Relaxed crystal structures

Bi7RhBr8 (P21/c), relaxed in r2SCAN+rVV10:
{"group": "P2_1/c", "cell": {"a": 9.124, "b": 14.629, "c": 18.207, "beta": 121.4}, "sites": [["Bi", "4e", 0.0176, 0.2514, 0.3172], ["Bi", "4e", 0.2159, 0.1393, 0.6933], ["Bi", "4e", 0.2505, 0.1443, 0.2105], ["Bi", "4e", 0.3566, 0.0545, 0.881], ["Bi", "4e", 0.3406, 0.726, 0.6353], ["Bi", "4e", 0.4124, 0.0932, 0.4115], ["Bi", "4e", 0.4583, 0.2212, 1.0142], ["Rh", "4e", 0.3419, 0.2357, 0.8427], ["Br", "4e", 0.0118, 0.5504, 0.6815], ["Br", "4e", 0.1335, 0.7098, 0.3663], ["Br", "4e", 0.0623, 0.0645, 0.3739], ["Br", "4e", 0.1345, 0.22, 0.0022], ["Br", "4e", 0.2229, 0.6109, 0.0324], ["Br", "4e", 0.2721, 0.5458, 0.5559], ["Br", "4e", 0.4233, 0.6319, 0.2713], ["Br", "4e", 0.5217, 0.111, 0.6977]]}
